Relaxed structures from a DFT study of a free-standing (101) film of 8 cation layers cut from polar orthorhombic (Pca21) Hf0.5Zr0.5O2; polar axis c, Hf and Zr in alternate planes, with 2 × (OH⁻ added on the positive face and H⁺ added on the negative face) per 37 Å² cell

They can include metastable forms, forms that only their symmetry keeps from distorting, and reference structures, such as a clean host or a free molecule. Many lattices were held, and may come from another functional. Learned potentials proposed many of the starting structures, and made any amorphous part.

A film (4 H, 8 Hf, 34 O and 8 Zr atoms), relaxed in r2SCAN+rVV10:
54
Lattice="5.0387 0 0 0 7.3042 0 0 0 30.6" pbc="T T F"
H 1.277 3.962 6.979
O 0.934 3.923 7.869
H 3.999 1.427 8.96
O 4.58 1.162 9.677
Zr 1.244 3.925 9.806
O 2.197 2.086 9.875
O 2.136 5.817 9.87
Hf 1.26 0.284 10.354
O 4.427 4.03 10.527
Zr 3.595 2.241 11.577
O 2.746 0.261 11.743
O 0.247 6.569 11.72
O 2.183 3.878 11.757
Hf 3.519 5.567 11.786
O 0.463 1.827 12.132
O 4.474 4.454 13.234
Zr 1.261 0.383 13.529
O 2.761 2.007 13.515
O 2.247 5.7 13.498
Hf 1.293 3.736 13.704
O 4.481 7.272 14.258
O 0.507 2.235 14.825
Zr 3.684 5.604 15.157
O 2.76 3.661 15.334
O 2.223 0.051 15.423
Hf 3.704 1.698 15.46
O 0.541 4.952 15.532
O 4.59 0.456 16.908
Zr 1.427 3.779 17.02
O 2.879 5.463 17.139
O 2.322 1.787 17.197
O 4.588 3.061 17.322
Hf 1.427 7.184 17.359
O 0.568 5.499 18.246
Zr 3.874 1.797 18.72
O 2.379 3.545 18.965
Hf 3.793 5.155 19.018
O 2.894 7.076 19.086
O 0.661 0.959 19.217
O 4.733 3.496 19.949
Zr 1.59 7.181 20.716
O 2.948 1.719 20.814
Hf 1.408 3.289 20.836
O 4.848 6.165 20.838
O 2.526 5.102 20.942
O 0.612 1.537 21.819
Zr 4.029 5.314 22.428
Hf 3.855 1.399 22.568
O 0.572 4.146 22.589
O 2.62 7.108 22.607
O 3.068 3.254 23.195
H 2.107 3.428 23.348
H 0.771 7.015 23.621
O 4.838 6.985 23.603

A film (4 H, 8 Hf, 34 O and 8 Zr atoms), relaxed in r2SCAN+rVV10:
54
Lattice="5.0387 0 0 0 7.3042 0 0 0 28.8" pbc="T T F"
O 0.441 5.918 7.014
H 4.51 5.944 7.001
H 4.138 1.613 7.201
O 1.972 2.21 7.819
O 4.471 1.161 7.982
Zr 1.312 4.111 8.131
O 2.588 5.79 8.103
Hf 1.305 0.185 8.26
O 4.509 3.995 8.793
O 2.661 0.36 9.828
Zr 3.631 2.252 9.795
O 0.302 6.696 9.772
O 2.213 3.912 9.933
Hf 3.577 5.676 9.988
O 0.385 2.061 10.587
O 4.508 4.609 11.455
O 2.231 5.759 11.621
Zr 1.283 0.406 11.658
O 2.729 2.041 11.702
Hf 1.264 3.765 11.913
O 4.476 0.065 12.359
O 0.494 2.44 13.224
Zr 3.674 5.692 13.345
O 2.203 0.096 13.55
O 2.763 3.744 13.478
Hf 3.67 1.766 13.64
O 0.533 5.117 13.777
O 4.542 0.482 15.023
Zr 1.36 3.8 15.178
O 2.29 1.811 15.336
O 2.83 5.481 15.296
Hf 1.379 7.184 15.495
O 4.512 3.185 15.615
O 0.536 5.558 16.47
Zr 3.788 1.808 16.909
O 2.298 3.535 17.138
Hf 3.749 5.15 17.18
O 2.825 7.092 17.201
O 0.576 0.982 17.342
O 4.668 3.547 18.242
Zr 1.458 7.183 18.829
O 2.835 1.67 18.902
Hf 1.41 3.305 19.031
O 2.385 5.177 18.998
O 4.708 6.185 19.047
O 0.529 1.61 20.011
Zr 3.732 5.36 20.579
Hf 3.735 1.441 20.679
O 2.451 7.09 20.727
O 0.63 4.408 20.823
O 3.121 3.316 21.054
H 0.875 3.889 21.595
H 0.553 7.002 21.799
O 4.621 7.015 21.79
